Relaxed surfaces of Ti4Ge3Si (P21/m)

Miller indices refer to the conventional cell with roughly a = 5.1 Å, b = 3.7 Å, c = 13.4 Å, beta = 90.1°. A slab's termination, or an adsorbate's site, needn't be the most stable one. Unless it was free, the lattice is the bulk crystal's, which may come from another functional.

A (014) slab with O added as an adsorbate (Ge48OSi16Ti64), relaxed in RPBE with the first 64 atoms held:
129
Lattice="10.2858 0 0 -0.0546 20.1773 0 0 0 23.011" pbc="T T F"
Ge 3.375 5.664 5.927
Ge 8.518 5.664 5.927
Ge 4.319 0.664 5.951
Ge 9.462 0.664 5.951
Ge 4.313 10.757 5.958
Ge 9.456 10.757 5.958
Si 3.353 15.783 6.029
Si 8.496 15.783 6.029
Ti 3.236 8.241 6.445
Ti 8.379 8.241 6.445
Ti 4.537 3.221 6.46
Ti 9.68 3.221 6.46
Ge 0.745 8.82 6.489
Ge 5.888 8.82 6.489
Ti 4.455 13.32 6.486
Ti 9.598 13.32 6.486
Ge 1.824 13.891 6.537
Ge 6.966 13.891 6.537
Ti 3.211 18.313 6.458
Ti 8.354 18.313 6.458
Ge 0.717 18.931 6.516
Ge 5.86 18.931 6.516
Si 1.873 3.805 6.658
Si 7.016 3.805 6.658
Ti 0.685 6.158 6.844
Ti 5.828 6.158 6.844
Ti 1.881 11.25 6.846
Ti 7.024 11.25 6.846
Ti 0.633 16.293 6.834
Ti 5.776 16.293 6.834
Ti 1.876 1.18 6.89
Ti 7.019 1.18 6.89
Ti 4.505 0.475 8.7
Ti 9.648 0.475 8.7
Ge 3.277 2.855 8.678
Ge 8.42 2.855 8.678
Ti 3.294 5.497 8.664
Ti 8.437 5.497 8.664
Ge 4.438 7.931 8.676
Ge 9.581 7.931 8.676
Ti 4.411 10.582 8.719
Ti 9.554 10.582 8.719
Si 3.221 12.945 8.655
Si 8.364 12.945 8.655
Ti 3.271 15.546 8.672
Ti 8.414 15.546 8.672
Ge 4.379 18.009 8.702
Ge 9.521 18.009 8.702
Ti 0.66 3.414 9.174
Ti 5.803 3.414 9.174
Ti 1.928 8.495 9.166
Ti 7.071 8.495 9.166
Ti 0.585 13.525 9.155
Ti 5.728 13.525 9.155
Ti 1.862 18.618 9.226
Ti 7.005 18.618 9.226
Si 1.764 1.021 9.437
Si 6.907 1.021 9.437
Ge 0.884 6.041 9.421
Ge 6.027 6.041 9.421
Ge 1.715 11.109 9.427
Ge 6.858 11.109 9.427
Ge 0.86 16.14 9.414
Ge 6.003 16.14 9.414
Ge 3.425 0.087 11.083
Ge 8.569 0.085 11.085
Ge 4.26 5.151 11.088
Ge 9.404 5.151 11.088
Si 3.38 10.17 11.068
Si 8.528 10.165 11.069
Ge 4.23 15.238 11.132
Ge 9.374 15.222 11.087
Ti 3.214 2.704 11.343
Ti 8.356 2.699 11.341
Ti 4.491 7.775 11.338
Ti 9.634 7.776 11.336
Ti 8.378 12.74 11.284
Ti 3.222 12.762 11.284
Ti 4.507 17.853 11.344
Ti 9.637 17.846 11.36
Ti 0.727 0.617 11.793
Ti 5.871 0.614 11.789
Ge 0.704 3.263 11.833
Ge 5.848 3.264 11.834
Ti 1.853 5.693 11.846
Ti 6.997 5.693 11.845
Ge 1.873 8.331 11.831
Ge 7.019 8.335 11.835
Ti 0.645 10.71 11.812
Ti 5.794 10.714 11.806
Ge 0.714 13.351 11.827
Ge 5.865 13.365 11.795
Ti 1.798 15.829 11.837
Ti 6.97 15.83 11.835
Si 1.853 18.43 11.852
Si 7.006 18.429 11.857
Ti 3.278 9.98 13.612
Ti 8.442 10.007 13.618
Ti 4.466 5.033 13.667
Ti 9.605 5.032 13.666
Ti 9.556 15.065 13.663
Ti 3.195 20.149 13.659
Ti 8.337 20.125 13.666
Si 8.425 7.383 13.849
Ti 4.379 15.022 13.765
Si 3.276 7.374 13.852
Ge 4.437 12.336 13.861
Ge 3.247 17.52 13.892
Ge 4.397 2.381 14.025
Ge 9.534 2.376 14.014
Ti 5.753 7.954 14.049
Ge 9.54 12.429 13.994
Ti 7.038 13.054 14.046
Ge 8.386 17.478 13.972
Ti 5.757 18.046 14.021
Ti 0.615 18.093 14.04
Ti 1.906 2.958 14.064
Ti 7.047 2.952 14.065
Ti 0.617 7.979 14.054
Ti 1.934 13.116 14.105
Si 6.834 15.584 14.485
Si 1.551 15.717 14.523
Ge 5.959 0.435 14.552
Ge 0.827 0.458 14.564
Ge 1.769 5.53 14.585
Ge 6.921 5.525 14.584
Ge 0.858 10.538 14.574
Ge 6.012 10.495 14.571
O 2.802 14.654 15.115

A (014) slab with O added as an adsorbate (Ge48OSi16Ti64), relaxed in RPBE with the first 64 atoms held:
129
Lattice="10.2858 0 0 -0.0546 20.1773 0 0 0 23.011" pbc="T T F"
Ge 3.375 5.664 5.927
Ge 8.518 5.664 5.927
Ge 4.319 0.664 5.951
Ge 9.462 0.664 5.951
Ge 4.313 10.757 5.958
Ge 9.456 10.757 5.958
Si 3.353 15.783 6.029
Si 8.496 15.783 6.029
Ti 3.236 8.241 6.445
Ti 8.379 8.241 6.445
Ti 4.537 3.221 6.46
Ti 9.68 3.221 6.46
Ge 0.745 8.82 6.489
Ge 5.888 8.82 6.489
Ti 4.455 13.32 6.486
Ti 9.598 13.32 6.486
Ge 1.824 13.891 6.537
Ge 6.966 13.891 6.537
Ti 3.211 18.313 6.458
Ti 8.354 18.313 6.458
Ge 0.717 18.931 6.516
Ge 5.86 18.931 6.516
Si 1.873 3.805 6.658
Si 7.016 3.805 6.658
Ti 0.685 6.158 6.844
Ti 5.828 6.158 6.844
Ti 1.881 11.25 6.846
Ti 7.024 11.25 6.846
Ti 0.633 16.293 6.834
Ti 5.776 16.293 6.834
Ti 1.876 1.18 6.89
Ti 7.019 1.18 6.89
Ti 4.505 0.475 8.7
Ti 9.648 0.475 8.7
Ge 3.277 2.855 8.678
Ge 8.42 2.855 8.678
Ti 3.294 5.497 8.664
Ti 8.437 5.497 8.664
Ge 4.438 7.931 8.676
Ge 9.581 7.931 8.676
Ti 4.411 10.582 8.719
Ti 9.554 10.582 8.719
Si 3.221 12.945 8.655
Si 8.364 12.945 8.655
Ti 3.271 15.546 8.672
Ti 8.414 15.546 8.672
Ge 4.379 18.009 8.702
Ge 9.521 18.009 8.702
Ti 0.66 3.414 9.174
Ti 5.803 3.414 9.174
Ti 1.928 8.495 9.166
Ti 7.071 8.495 9.166
Ti 0.585 13.525 9.155
Ti 5.728 13.525 9.155
Ti 1.862 18.618 9.226
Ti 7.005 18.618 9.226
Si 1.764 1.021 9.437
Si 6.907 1.021 9.437
Ge 0.884 6.041 9.421
Ge 6.027 6.041 9.421
Ge 1.715 11.109 9.427
Ge 6.858 11.109 9.427
Ge 0.86 16.14 9.414
Ge 6.003 16.14 9.414
Ge 3.427 0.083 11.081
Ge 8.569 0.084 11.082
Ge 4.251 5.145 11.086
Ge 9.401 5.152 11.086
Si 3.37 10.16 11.063
Si 8.523 10.18 11.113
Ge 4.228 15.23 11.098
Ge 9.373 15.234 11.096
Ti 3.208 2.695 11.343
Ti 8.351 2.695 11.346
Ti 4.473 7.766 11.335
Ti 9.628 7.794 11.34
Ti 3.234 12.748 11.284
Ti 8.368 12.76 11.279
Ti 4.505 17.846 11.352
Ti 9.647 17.851 11.354
Ti 0.73 0.609 11.791
Ti 5.871 0.609 11.791
Ge 0.698 3.257 11.836
Ge 5.84 3.258 11.837
Ti 6.98 5.694 11.837
Ge 1.862 8.326 11.849
Ge 6.997 8.345 11.813
Ti 0.657 10.725 11.804
Ti 5.763 10.722 11.804
Ge 0.72 13.365 11.812
Ge 5.857 13.364 11.812
Ti 1.82 15.832 11.843
Ti 6.961 15.829 11.838
Ti 1.841 5.69 11.851
Si 1.869 18.428 11.852
Si 7.01 18.427 11.854
Ti 3.335 9.966 13.605
Ti 4.434 5.02 13.665
Ti 9.593 4.998 13.664
Si 8.341 7.275 13.729
Ti 8.512 9.938 13.727
Ti 4.465 15.08 13.677
Ti 9.607 15.101 13.673
Ti 3.204 20.119 13.662
Ti 8.343 20.12 13.665
Si 3.264 7.36 13.863
Ge 9.525 12.479 13.935
Ge 4.388 2.363 14.013
Ge 9.533 2.359 14.024
Ti 5.744 7.958 14.04
Ge 4.388 12.427 13.979
Ge 3.274 17.488 13.963
Ge 8.408 17.486 13.975
Ti 0.633 18.066 14.019
Ti 5.78 18.052 14.025
Ti 7.046 2.931 14.065
Ti 1.898 2.958 14.07
Ti 0.555 8.036 14.113
Ti 1.899 13.147 14.078
Ti 7.036 13.056 14.056
Si 1.73 15.632 14.498
Si 6.887 15.588 14.485
Ge 0.831 0.441 14.555
Ge 5.965 0.431 14.555
Ge 1.741 5.535 14.6
Ge 6.874 5.494 14.593
Ge 6.018 10.519 14.566
Ge 1.067 10.702 14.588
O 9.91 9.451 15.113
